Relaxed point defects in Co10GaB3 (Fm-3m)

Each is one defect in a periodic cell, named by the atoms that it adds and removes. Nearby atoms may have rearranged, and its site needn't be the most stable one. Unless it was free, the lattice is the bulk crystal's, which may come from another functional.

One interstitial Sb atom (B24Co80Ga8Sb, net moment 100.9 μB), relaxed in r2SCAN with the lattice free:
113
Lattice="0.0026 10.3938 0.0026 -10.3938 -0.0026 0.0026 -0.0026 0.0026 10.3938" pbc="T T T"
Co -3.498 3.506 0.018
Co -6.442 1.254 1.188
Co -4 1.258 1.207
Co -9.187 4.009 1.191
Co -1.25 4.008 1.207
Co -9.186 6.452 1.193
Co -1.246 6.45 1.188
Co -6.444 9.194 1.193
Co -4.001 9.195 1.191
Co -5.239 3.478 1.711
Co -6.966 5.24 1.715
Co -3.47 5.247 1.711
Co -5.232 6.973 1.715
Co -8.624 0.03 1.755
Co -1.818 0.027 1.752
Co -0.019 1.826 1.752
Co -0.022 8.632 1.755
B -5.221 0.027 2.24
B -0.019 5.229 2.24
Ga -7.844 2.601 2.534
Ga -2.598 2.606 2.546
Ga -7.843 7.851 2.536
Ga -2.593 7.852 2.534
B -0.024 0.032 2.841
B -5.222 5.23 2.893
Co -6.952 0.018 3.426
Co -3.489 0 3.429
Co -5.237 1.782 3.418
Co -10.386 3.494 3.431
Co -8.663 5.24 3.413
Co -1.774 5.245 3.418
Co -0.01 6.96 3.426
Co -5.232 8.671 3.413
Co -9.191 1.254 3.936
Co -1.248 1.256 3.925
Co -6.459 3.992 3.92
Co -3.989 3.997 3.907
Co -6.459 6.467 3.92
Co -3.984 6.466 3.92
Co -9.186 9.194 3.934
Co -1.246 9.199 3.936
Co -6.96 1.782 5.141
Co -3.482 1.78 5.106
Co -8.668 3.478 5.139
Co -1.772 3.49 5.106
Co -8.663 6.973 5.146
Co -1.774 6.968 5.141
Co -6.966 8.671 5.146
Co -3.47 8.675 5.139
B -8.139 0.027 5.158
B -2.304 0.041 5.162
B -0.033 2.312 5.162
B -5.213 2.961 5.165
B -7.485 5.23 5.156
B -2.953 5.221 5.165
B -5.222 7.493 5.156
B -0.019 8.147 5.158
Co -1.223 1.231 6.357
Co -9.172 1.258 6.379
Co -6.472 3.997 6.389
Co -4.017 4.025 6.361
Co -6.459 6.466 6.395
Co -3.989 6.479 6.389
Co -9.187 9.195 6.377
Co -1.25 9.18 6.379
Co -6.95 0 6.89
Co -5.272 1.78 6.896
Co -10.36 3.506 6.88
Co -8.668 5.247 6.908
Co -1.772 5.28 6.896
Co -10.386 6.955 6.893
Co -5.239 8.675 6.908
Co -3.498 10.368 6.88
B -5.213 5.221 7.425
B -0.019 0.027 7.46
Ga -7.832 2.606 7.78
Sb -2.613 2.62 7.766
Ga -2.598 7.84 7.78
Ga -7.844 7.852 7.786
B -5.216 0.041 8.074
B -0.033 5.224 8.074
Co -8.626 0.027 8.56
Co -10.386 1.824 8.562
Co -5.272 3.49 8.607
Co -6.96 5.245 8.605
Co -3.482 5.28 8.607
Co -5.237 6.968 8.605
Co -0.019 8.634 8.56
Co -1.816 10.394 8.562
Co -6.454 1.256 9.13
Co -9.172 4.008 9.128
Co -9.191 6.45 9.133
Co -1.248 6.462 9.13
Co -6.442 9.199 9.133
Co -4 9.18 9.128
Co -4.022 1.231 9.155
Co -1.223 4.029 9.155
B -5.216 2.312 10.346
B -2.304 5.224 10.346
B -7.538 0.032 10.355
B -2.918 0.027 10.359
Ga -0.028 0.036 10.351
Co -8.626 1.826 10.36
Co -1.819 1.827 10.386
B -0.019 2.926 10.359
Co -6.95 3.496 10.386
B -8.139 5.229 10.359
Co -6.952 6.96 10.368
Co -3.489 6.958 10.386
B -0.024 7.545 10.355
B -5.221 8.147 10.359
Co -8.624 8.632 10.357
Co -1.818 8.634 10.36
